Relaxed structures: amorphous Ga2Ge2O7 on GaN

The learned potential PET-MAD made the insulator by melting and quenching. DFT then relaxed each cell, the stacks only partly.

A periodic stack with two interfaces, and hydrogen caps where the channel is cut (Ga142Ge22H18N120O86), relaxed in r2SCAN:
388
Lattice="9.5674 5.5237 0 -9.5674 5.5237 0 0 0 48.1205" pbc="T T T"
Ga -1.634 2.72 0.029
Ga 4.785 2.79 0.013
Ga -6.37 5.535 -0.003
Ga 1.55 2.816 0.088
Ga -3.236 5.55 0.054
Ga 6.365 5.534 0.09
Ga -0.073 5.571 0.079
Ga -1.6 8.283 0.052
N 3.164 1.889 0.607
N -4.793 4.584 0.649
N -1.646 4.594 0.619
N 4.72 4.63 0.609
N -7.968 4.663 0.645
N 8.023 4.651 0.596
N 3.147 7.405 0.554
N -0.006 1.872 0.671
N 1.542 4.65 0.658
N -3.224 7.38 0.707
N 0 7.39 0.668
N 6.342 7.357 0.71
Ga 3.184 7.374 2.541
Ga -0.003 1.837 2.607
Ga 3.189 1.845 2.584
Ga -7.973 4.611 2.582
Ga -4.786 4.594 2.59
Ga -1.605 4.598 2.594
Ga 1.592 4.613 2.606
Ga 4.768 4.606 2.582
Ga 7.989 4.614 2.573
Ga -3.195 7.366 2.622
Ga 0.006 7.373 2.604
Ga 6.369 7.368 2.619
N 0 0 3.237
N -4.784 2.762 3.237
N -1.595 2.762 3.237
N 1.595 2.762 3.237
N 4.784 2.762 3.237
N -6.378 5.524 3.237
N -3.189 5.524 3.237
N 0 5.524 3.237
N 3.189 5.524 3.237
N 6.378 5.524 3.237
N -1.595 8.286 3.237
N 1.595 8.286 3.237
Ga 0 0 5.194
Ga -4.784 2.762 5.194
Ga -1.595 2.762 5.194
Ga 1.595 2.762 5.194
Ga 4.784 2.762 5.194
Ga -6.378 5.524 5.194
Ga -3.189 5.524 5.194
Ga 0 5.524 5.194
Ga 3.189 5.524 5.194
Ga 6.378 5.524 5.194
Ga -1.595 8.286 5.194
Ga 1.595 8.286 5.194
N -3.189 1.841 5.835
N 0 1.841 5.835
N 3.189 1.841 5.835
N -7.973 4.603 5.835
N -4.784 4.603 5.835
N -1.595 4.603 5.835
N 1.595 4.603 5.835
N 4.784 4.603 5.835
N 7.973 4.603 5.835
N -3.189 7.365 5.835
N 0 7.365 5.835
N 3.189 7.365 5.835
Ga -3.189 1.841 7.791
Ga 0 1.841 7.791
Ga 3.189 1.841 7.791
Ga -7.973 4.603 7.791
Ga -4.784 4.603 7.791
Ga -1.595 4.603 7.791
Ga 1.595 4.603 7.791
Ga 4.784 4.603 7.791
Ga 7.973 4.603 7.791
Ga -3.189 7.365 7.791
Ga 0 7.365 7.791
Ga 3.189 7.365 7.791
N 0 0 8.432
N -4.784 2.762 8.432
N -1.595 2.762 8.432
N 1.595 2.762 8.432
N 4.784 2.762 8.432
N -6.378 5.524 8.432
N -3.189 5.524 8.432
N 0 5.524 8.432
N 3.189 5.524 8.432
N 6.378 5.524 8.432
N -1.595 8.286 8.432
N 1.595 8.286 8.432
Ga 0 0 10.389
Ga -4.784 2.762 10.389
Ga -1.595 2.762 10.389
Ga 1.595 2.762 10.389
Ga 4.784 2.762 10.389
Ga -6.378 5.524 10.389
Ga -3.189 5.524 10.389
Ga 0 5.524 10.389
Ga 3.189 5.524 10.389
Ga 6.378 5.524 10.389
Ga -1.595 8.286 10.389
Ga 1.595 8.286 10.389
N -3.189 1.841 11.029
N 0 1.841 11.029
N 3.189 1.841 11.029
N -7.973 4.603 11.029
N -4.784 4.603 11.029
N -1.595 4.603 11.029
N 1.595 4.603 11.029
N 4.784 4.603 11.029
N 7.973 4.603 11.029
N -3.189 7.365 11.029
N 0 7.365 11.029
N 3.189 7.365 11.029
H -3.189 1.841 12.049
H 0 1.841 12.049
H 3.189 1.841 12.049
H -7.973 4.603 12.049
H -1.595 4.603 12.049
H 4.784 4.603 12.049
H -3.189 7.365 12.049
H 0 7.365 12.049
H 3.189 7.365 12.049
H -3.189 1.841 16.009
H 0 1.841 16.009
H 3.189 1.841 16.009
H -7.973 4.603 16.009
H -1.595 4.603 16.009
H 4.784 4.603 16.009
H -3.189 7.365 16.009
H 0 7.365 16.009
H 3.189 7.365 16.009
N -3.189 1.841 17.029
N 0 1.841 17.029
N 3.189 1.841 17.029
N -7.973 4.603 17.029
N -4.784 4.603 17.029
N -1.595 4.603 17.029
N 1.595 4.603 17.029
N 4.784 4.603 17.029
N 7.973 4.603 17.029
N -3.189 7.365 17.029
N 0 7.365 17.029
N 3.189 7.365 17.029
Ga 0 0 17.669
Ga -4.784 2.762 17.669
Ga -1.595 2.762 17.669
Ga 1.595 2.762 17.669
Ga 4.784 2.762 17.669
Ga -6.378 5.524 17.669
Ga -3.189 5.524 17.669
Ga 0 5.524 17.669
Ga 3.189 5.524 17.669
Ga 6.378 5.524 17.669
Ga -1.595 8.286 17.669
Ga 1.595 8.286 17.669
N 0 0 19.626
N -4.784 2.762 19.626
N -1.595 2.762 19.626
N 1.595 2.762 19.626
N 4.784 2.762 19.626
N -6.378 5.524 19.626
N -3.189 5.524 19.626
N 0 5.524 19.626
N 3.189 5.524 19.626
N 6.378 5.524 19.626
N -1.595 8.286 19.626
N 1.595 8.286 19.626
Ga -3.189 1.841 20.266
Ga 0 1.841 20.266
Ga 3.189 1.841 20.266
Ga -7.973 4.603 20.266
Ga -4.784 4.603 20.266
Ga -1.595 4.603 20.266
Ga 1.595 4.603 20.266
Ga 4.784 4.603 20.266
Ga 7.973 4.603 20.266
Ga -3.189 7.365 20.266
Ga 0 7.365 20.266
Ga 3.189 7.365 20.266
N -3.189 1.841 22.223
N 0 1.841 22.223
N 3.189 1.841 22.223
N -7.973 4.603 22.223
N -4.784 4.603 22.223
N -1.595 4.603 22.223
N 1.595 4.603 22.223
N 4.784 4.603 22.223
N 7.973 4.603 22.223
N -3.189 7.365 22.223
N 0 7.365 22.223
N 3.189 7.365 22.223
Ga 0 0 22.863
Ga -4.784 2.762 22.863
Ga -1.595 2.762 22.863
Ga 1.595 2.762 22.863
Ga 4.784 2.762 22.863
Ga -6.378 5.524 22.863
Ga -3.189 5.524 22.863
Ga 0 5.524 22.863
Ga 3.189 5.524 22.863
Ga 6.378 5.524 22.863
Ga -1.595 8.286 22.863
Ga 1.595 8.286 22.863
N 0 0 24.82
N -4.784 2.762 24.82
N -1.595 2.762 24.82
N 1.595 2.762 24.82
N 4.784 2.762 24.82
N -6.378 5.524 24.82
N -3.189 5.524 24.82
N 0 5.524 24.82
N 3.189 5.524 24.82
N 6.378 5.524 24.82
N -1.595 8.286 24.82
N 1.595 8.286 24.82
Ga 0.004 1.841 25.437
Ga -6.379 7.362 25.449
Ga 1.593 10.123 25.448
Ga -4.783 4.588 25.461
Ga -1.587 4.602 25.462
Ga 1.598 4.606 25.467
Ga 4.792 4.6 25.483
Ga 7.968 4.611 25.46
Ga -3.183 7.366 25.468
Ga 0.002 7.37 25.474
Ga 3.202 7.36 25.519
Ga 6.377 7.357 25.481
N 0.03 1.839 27.375
N 4.829 4.548 27.434
N -4.761 4.558 27.394
N -1.565 4.582 27.424
N 1.606 4.588 27.413
N 7.982 4.622 27.389
N -6.375 7.343 27.396
N -3.159 7.338 27.45
N 6.413 7.33 27.426
N 0.006 7.368 27.41
N 1.598 10.11 27.37
N 3.251 7.322 27.511
Ga -1.562 2.728 28
Ga 1.605 2.749 27.988
Ga -9.544 5.514 27.995
Ga -6.388 5.468 28
Ga -3.163 5.474 27.991
Ga -4.77 8.226 28.023
Ga -1.571 8.316 28.048
Ga 0.026 5.533 28.062
Ga 3.213 5.453 28.124
Ga 6.405 5.497 28.119
Ga 1.629 8.27 28.078
Ga -4.714 2.75 28.172
O 0.013 0.211 29.832
O -6.246 5.361 29.811
O 0.152 5.668 29.845
O 1.58 2.61 29.949
O -1.276 2.771 29.877
O 3.372 4.988 29.879
O -3.292 5.347 29.883
O -4.979 7.775 29.934
O 1.645 8.467 29.856
O -1.527 8.706 29.851
O -4.188 2.718 29.964
O 6.333 5.488 29.989
Ge -4.831 6.021 30.514
Ge 0.077 1.771 30.603
Ga 3.206 3.367 30.616
Ga 0.137 8.772 30.677
Ga -2.601 3.745 30.961
Ga 5.308 6.727 31.107
Ga 7.178 4.292 31.245
Ge -0.062 5.611 31.544
O -1.472 4.754 32.012
O -0.068 7.353 31.977
O -3.224 8.341 32.022
O -0.598 9.735 32.12
O -3.152 2.484 32.235
O -4.651 5.61 32.177
O 3.745 6.721 32.153
O -0.232 1.805 32.271
O 1.374 4.861 32.299
O 3.803 3.752 32.377
O 6.213 5.508 32.486
Ge 2.977 5.342 32.783
O -7.339 6.268 32.77
Ge 5.324 3.091 33.351
Ge -5.813 5.904 33.492
Ge -0.217 8.439 33.498
Ge 6.679 6.871 33.558
Ga 0.58 0.889 33.675
O -5.013 7.331 34.226
O 8.13 6.185 34.335
O 0.65 7.047 34.279
O -1.722 8.499 34.368
O 0.683 9.88 34.37
O -5.859 4.593 34.617
O 3.031 5.012 34.556
O 5.685 4.219 34.784
O 5.542 7.216 34.801
O 1.078 1.965 35.08
Ga 7.709 4.572 35.188
Ga 2.156 9.613 35.46
Ga 1.782 3.448 35.618
Ge 4.324 4.729 35.812
Ge 1.14 6.632 35.888
O 2.569 7.776 35.918
Ga 4.483 7.633 36.229
O 1.12 4.954 36.335
O 3.509 3.31 36.488
O 8.217 4.778 36.877
O 4.506 5.947 36.975
O -0.048 7.206 37.043
O -7.292 4.888 37.093
O -4.762 3.388 37.45
O -4.685 6.216 37.488
Ge -5.674 4.836 37.724
O 5.975 3.467 37.872
Ga -5.06 7.922 37.868
Ge -2.016 9.556 38.266
Ge -0.191 6.719 38.715
O -0.935 8.33 39.145
O -1.255 5.431 39.168
O 1.474 6.42 39.244
O 3.347 2.463 39.261
O -6.116 4.753 39.55
O 0.597 1.225 39.687
O 7.748 5.109 39.666
Ga -7.618 5.745 40.266
O 3.899 7.432 40.455
O -3.58 4.065 40.565
Ga -1.796 4.482 40.618
Ga -0.861 1.195 40.702
Ge -5.223 3.612 40.702
Ge 2.518 6.294 40.66
Ga -0.824 9.443 40.814
Ge 3.621 2.933 40.896
O 1.049 9.717 40.964
O 3.016 4.634 41.079
O -1.175 2.868 41.462
O -4.336 8.226 41.461
O -6.803 6.923 41.601
O -1.496 8.027 41.754
O 1.565 7.05 41.936
O -0.747 5.183 42.029
O 8.454 5.445 42.003
O -6.02 4.135 42.205
Ga 1.809 8.922 42.496
Ga -0.331 6.913 42.754
Ga -3.137 7.857 42.803
Ge -0.602 3.682 43.169
Ga -6.401 6.063 43.234
Ga 7.471 5.402 43.491
O -0.02 2.064 43.775
O 6.292 3.913 43.791
O -7.829 4.898 43.814
O -4.607 6.423 43.832
O 0.57 8.26 43.76
O 0.859 4.687 43.898
O -1.887 6.881 43.901
O 6.517 6.86 43.947
O -1.902 4.03 44.275
O 2.668 1.845 44.487
O -1.059 10.215 44.869
Ge 0.604 9.613 45.014
Ge 1.058 1.719 45.12
Ga -1.841 5.602 45.185
Ge 1.258 4.79 45.574
Ge -4.808 6.587 45.582
Ge 6.433 7.178 45.636
Ga -2.79 9.28 45.569
O 2.675 5.5 46.225
O -8.839 5.881 46.219
O -4.554 8.228 46.244
O 1.18 3.105 46.316
O 6.259 5.44 46.348
O -0.233 5.509 46.296
O -6.019 5.625 46.331
O -3.324 5.695 46.282
O 5.064 8.043 46.259
O 1.28 8.681 46.295
O -1.651 2.19 46.404
O -1.738 8.1 46.4
Ga 0.063 0.089 48.036
Ga 3.116 5.566 48.039
Ga 4.79 8.278 48.058
Ga 1.543 8.366 48.058

A periodic stack with two interfaces, and hydrogen caps where the channel is cut (Ga142Ge22H18N120O86), relaxed in r2SCAN:
388
Lattice="9.5674 5.5237 0 -9.5674 5.5237 0 0 0 48.2452" pbc="T T T"
Ga -1.581 2.794 0.037
Ga -3.221 5.526 -0.003
Ga 0.028 5.545 -0.005
Ga 1.622 2.76 0.107
Ga 4.79 2.786 0.074
Ga 1.721 8.355 0.104
N 0.049 7.407 0.545
N -0.003 1.843 0.613
N -4.791 4.586 0.647
N -1.588 4.636 0.63
N 1.637 4.612 0.615
N 4.806 4.685 0.552
N -6.373 7.345 0.643
N -3.136 1.87 0.675
N -7.951 4.676 0.683
N 3.254 7.35 0.734
N -3.183 7.352 0.67
N -1.534 10.103 0.659
Ga 4.782 4.629 2.547
Ga -3.186 1.846 2.6
Ga -0.008 1.834 2.594
Ga -7.968 4.62 2.606
Ga -4.791 4.598 2.586
Ga -1.599 4.609 2.588
Ga 1.609 4.613 2.581
Ga -6.376 7.353 2.596
Ga -3.185 7.36 2.6
Ga 0.003 7.376 2.558
Ga 3.206 7.357 2.626
Ga -1.584 10.122 2.591
N 0 0 3.237
N -4.784 2.762 3.237
N -1.595 2.762 3.237
N 1.595 2.762 3.237
N 4.784 2.762 3.237
N -6.378 5.524 3.237
N -3.189 5.524 3.237
N 0 5.524 3.237
N 3.189 5.524 3.237
N 6.378 5.524 3.237
N -1.595 8.286 3.237
N 1.595 8.286 3.237
Ga 0 0 5.194
Ga -4.784 2.762 5.194
Ga -1.595 2.762 5.194
Ga 1.595 2.762 5.194
Ga 4.784 2.762 5.194
Ga -6.378 5.524 5.194
Ga -3.189 5.524 5.194
Ga 0 5.524 5.194
Ga 3.189 5.524 5.194
Ga 6.378 5.524 5.194
Ga -1.595 8.286 5.194
Ga 1.595 8.286 5.194
N -3.189 1.841 5.835
N 0 1.841 5.835
N 3.189 1.841 5.835
N -7.973 4.603 5.835
N -4.784 4.603 5.835
N -1.595 4.603 5.835
N 1.595 4.603 5.835
N 4.784 4.603 5.835
N 7.973 4.603 5.835
N -3.189 7.365 5.835
N 0 7.365 5.835
N 3.189 7.365 5.835
Ga -3.189 1.841 7.792
Ga 0 1.841 7.792
Ga 3.189 1.841 7.792
Ga -7.973 4.603 7.792
Ga -4.784 4.603 7.792
Ga -1.595 4.603 7.792
Ga 1.595 4.603 7.792
Ga 4.784 4.603 7.792
Ga 7.973 4.603 7.792
Ga -3.189 7.365 7.792
Ga 0 7.365 7.792
Ga 3.189 7.365 7.792
N 0 0 8.432
N -4.784 2.762 8.432
N -1.595 2.762 8.432
N 1.595 2.762 8.432
N 4.784 2.762 8.432
N -6.378 5.524 8.432
N -3.189 5.524 8.432
N 0 5.524 8.432
N 3.189 5.524 8.432
N 6.378 5.524 8.432
N -1.595 8.286 8.432
N 1.595 8.286 8.432
Ga 0 0 10.389
Ga -4.784 2.762 10.389
Ga -1.595 2.762 10.389
Ga 1.595 2.762 10.389
Ga 4.784 2.762 10.389
Ga -6.378 5.524 10.389
Ga -3.189 5.524 10.389
Ga 0 5.524 10.389
Ga 3.189 5.524 10.389
Ga 6.378 5.524 10.389
Ga -1.595 8.286 10.389
Ga 1.595 8.286 10.389
N -3.189 1.841 11.029
N 0 1.841 11.029
N 3.189 1.841 11.029
N -7.973 4.603 11.029
N -4.784 4.603 11.029
N -1.595 4.603 11.029
N 1.595 4.603 11.029
N 4.784 4.603 11.029
N 7.973 4.603 11.029
N -3.189 7.365 11.029
N 0 7.365 11.029
N 3.189 7.365 11.029
H -3.189 1.841 12.049
H 0 1.841 12.049
H 3.189 1.841 12.049
H -7.973 4.603 12.049
H -1.595 4.603 12.049
H 4.784 4.603 12.049
H -3.189 7.365 12.049
H 0 7.365 12.049
H 3.189 7.365 12.049
H -3.189 1.841 16.009
H 0 1.841 16.009
H 3.189 1.841 16.009
H -7.973 4.603 16.009
H -1.595 4.603 16.009
H 4.784 4.603 16.009
H -3.189 7.365 16.009
H 0 7.365 16.009
H 3.189 7.365 16.009
N -3.189 1.841 17.029
N 0 1.841 17.029
N 3.189 1.841 17.029
N -7.973 4.603 17.029
N -4.784 4.603 17.029
N -1.595 4.603 17.029
N 1.595 4.603 17.029
N 4.784 4.603 17.029
N 7.973 4.603 17.029
N -3.189 7.365 17.029
N 0 7.365 17.029
N 3.189 7.365 17.029
Ga 0 0 17.669
Ga -4.784 2.762 17.669
Ga -1.595 2.762 17.669
Ga 1.595 2.762 17.669
Ga 4.784 2.762 17.669
Ga -6.378 5.524 17.669
Ga -3.189 5.524 17.669
Ga 0 5.524 17.669
Ga 3.189 5.524 17.669
Ga 6.378 5.524 17.669
Ga -1.595 8.286 17.669
Ga 1.595 8.286 17.669
N 0 0 19.626
N -4.784 2.762 19.626
N -1.595 2.762 19.626
N 1.595 2.762 19.626
N 4.784 2.762 19.626
N -6.378 5.524 19.626
N -3.189 5.524 19.626
N 0 5.524 19.626
N 3.189 5.524 19.626
N 6.378 5.524 19.626
N -1.595 8.286 19.626
N 1.595 8.286 19.626
Ga -3.189 1.841 20.266
Ga 0 1.841 20.266
Ga 3.189 1.841 20.266
Ga -7.973 4.603 20.266
Ga -4.784 4.603 20.266
Ga -1.595 4.603 20.266
Ga 1.595 4.603 20.266
Ga 4.784 4.603 20.266
Ga 7.973 4.603 20.266
Ga -3.189 7.365 20.266
Ga 0 7.365 20.266
Ga 3.189 7.365 20.266
N -3.189 1.841 22.223
N 0 1.841 22.223
N 3.189 1.841 22.223
N -7.973 4.603 22.223
N -4.784 4.603 22.223
N -1.595 4.603 22.223
N 1.595 4.603 22.223
N 4.784 4.603 22.223
N 7.973 4.603 22.223
N -3.189 7.365 22.223
N 0 7.365 22.223
N 3.189 7.365 22.223
Ga 0 0 22.863
Ga -4.784 2.762 22.863
Ga -1.595 2.762 22.863
Ga 1.595 2.762 22.863
Ga 4.784 2.762 22.863
Ga -6.378 5.524 22.863
Ga -3.189 5.524 22.863
Ga 0 5.524 22.863
Ga 3.189 5.524 22.863
Ga 6.378 5.524 22.863
Ga -1.595 8.286 22.863
Ga 1.595 8.286 22.863
N 0 0 24.82
N -4.784 2.762 24.82
N -1.595 2.762 24.82
N 1.595 2.762 24.82
N 4.784 2.762 24.82
N -6.378 5.524 24.82
N -3.189 5.524 24.82
N 0 5.524 24.82
N 3.189 5.524 24.82
N 6.378 5.524 24.82
N -1.595 8.286 24.82
N 1.595 8.286 24.82
Ga 1.58 4.601 25.444
Ga 4.795 4.598 25.43
Ga 3.184 7.375 25.432
Ga 6.382 7.356 25.444
Ga -0.002 1.839 25.501
Ga 3.185 1.842 25.455
Ga -4.79 4.607 25.482
Ga -1.607 4.609 25.478
Ga -3.188 7.363 25.517
Ga -0.003 7.367 25.479
Ga -1.595 10.116 25.476
Ga 1.587 10.127 25.46
N 3.156 1.833 27.385
N -1.649 4.628 27.441
N 1.549 4.607 27.389
N 4.786 4.588 27.353
N 6.387 7.326 27.369
N -0.014 7.355 27.438
N 3.17 7.376 27.363
N -1.614 10.073 27.412
N 1.542 10.123 27.392
N -0.019 1.846 27.502
N -4.84 4.592 27.455
N -3.213 7.348 27.519
Ga 3.188 5.517 27.857
Ga -1.647 2.78 28.044
Ga -6.471 5.525 28.039
Ga -0.037 5.527 28.049
Ga 6.371 5.477 28.036
Ga 4.8 8.244 27.982
Ga 1.576 8.301 28.048
Ga 1.607 2.768 28.067
Ga 4.732 2.773 28.058
Ga -0.051 11.008 28.096
Ga -3.262 5.496 28.162
Ga -1.588 8.263 28.153
O 3.32 5.566 29.707
O 4.413 2.883 29.848
O 4.853 7.833 29.792
O -2.011 2.945 29.856
O 1.758 3.173 29.897
O 6.558 5.445 29.873
O -0.246 5.49 29.946
O -6.743 5.705 29.876
O 1.769 8.272 29.884
O -0.109 10.731 29.898
O -3.569 5.33 30.033
O -1.387 8.24 30.018
Ga 3.195 7.312 30.423
Ge 3.334 4.033 30.689
Ga 6.464 7.148 30.689
Ga -5.201 5.82 30.924
Ga 0.565 4.116 30.953
Ga -1.642 9.978 31.046
Ga -8.201 5.039 31.065
Ga -0.535 7.022 31.129
Ga -2.377 4.339 31.202
O 2.005 4.838 31.755
O -6.035 4.419 31.897
O 7.688 6.265 31.908
O -0.695 3.352 32.004
O 1.08 1.075 32.081
O -3.507 3.066 32.066
O 4.363 4.252 32.102
O 0.028 9.591 32.15
O -1.717 5.861 32.185
O -4.722 6.887 32.246
O 3.606 7.2 32.21
O -2.551 8.934 32.363
Ge -0.489 1.621 32.505
O 0.687 7.089 32.476
Ge -4.181 8.471 32.669
Ge -5.151 3.182 32.761
Ga 2.169 6.21 33.09
Ge 0.128 8.961 33.835
O 1.549 3.196 33.976
Ge -1.615 6.139 34.011
O 1.864 8.793 34.148
O -0.931 1.952 34.227
O 4.717 2.867 34.369
O -5.049 3.227 34.474
O -3.222 5.886 34.529
O -0.972 7.709 34.461
O 2.942 5.638 34.565
Ga 3.111 3.863 34.708
O -0.595 4.912 34.765
Ge 0.096 3.339 34.87
O -0.297 10.305 34.901
Ge -6.487 3.921 35.275
Ga -4.671 6.655 35.296
O -6.205 5.627 35.355
Ga -0.687 0.726 35.8
O 0.273 2.316 36.336
O 2.932 3.168 36.433
O 2.824 8.54 36.726
O -4.296 7.239 36.995
O 7.846 6.18 37.303
Ge 4.322 3.031 37.545
O 5.146 4.555 37.568
Ga 1.442 2.962 37.737
O -2.098 3.583 37.726
O 0.951 4.694 37.728
Ga 6.734 5.011 38.218
Ge 2.203 8.7 38.344
O 1.38 10.232 38.472
Ga -1.436 2.191 38.659
O 3.098 2.728 38.858
O 1.327 7.33 38.867
O 0.438 1.867 38.992
Ga -2.349 4.808 39.072
Ge 0.65 5.714 39.113
O -4.053 5.554 39.375
O -1.034 5.997 39.4
O 3.646 8.825 39.371
O -2.013 9.431 39.42
O 6.886 6.405 39.745
Ga -8.527 5.821 39.844
Ge -5.338 4.745 40.161
O -2.01 3.297 40.292
Ga 2.852 3.766 40.398
O 1.481 4.93 40.454
O 4.476 4.566 40.574
Ge 7.708 5.006 40.755
Ga -3.413 2.371 40.856
O -6.774 5.606 40.909
O 9.344 5.461 41.12
O -4.483 3.913 41.486
O 2.489 2.586 41.845
Ge 4.912 5.27 42.092
O 5.099 7.051 42.064
O 6.678 4.866 42.166
Ga -6.701 6.425 42.69
Ga -5.039 3.336 43.135
O 3.64 4.956 43.239
Ga 2.383 3.681 43.375
O -5.529 5.215 43.59
O 0.649 3.838 44.002
O -8.063 5.653 44.05
O 3.478 7.806 44.093
O 6.954 7.014 44.236
O -1.002 10.128 44.216
O 2.953 2.118 44.266
O -3.586 3.949 44.281
O -3.662 7.006 44.378
O 5.9 4.317 44.667
Ge 7.203 5.421 44.935
Ge 0.541 9.909 44.922
Ge -4.394 5.544 45.012
O 0.959 8.239 45.002
Ge -2.998 2.72 45.428
Ge -7.478 6.675 45.491
Ge -3.474 8.319 45.525
Ge 0.181 3.834 45.641
Ge 2.615 7.643 45.561
O -1.396 3.033 46.251
O -6.099 5.866 46.273
O 2.761 6.08 46.345
O 1.38 2.625 46.413
O 0.048 5.333 46.424
O -8.868 5.524 46.362
O -1.951 8.356 46.397
O 4.689 2.771 46.532
O -3.434 5.216 46.453
O 5.254 7.902 46.474
O 7.333 5.863 46.623
O 2.704 8.85 46.839
Ga 3.178 5.621 48.114
Ga -4.773 2.756 48.231
Ga -9.546 5.519 48.213
Ga -6.334 5.482 48.172
Ga 6.475 5.567 48.236
Ga -1.623 8.284 48.199
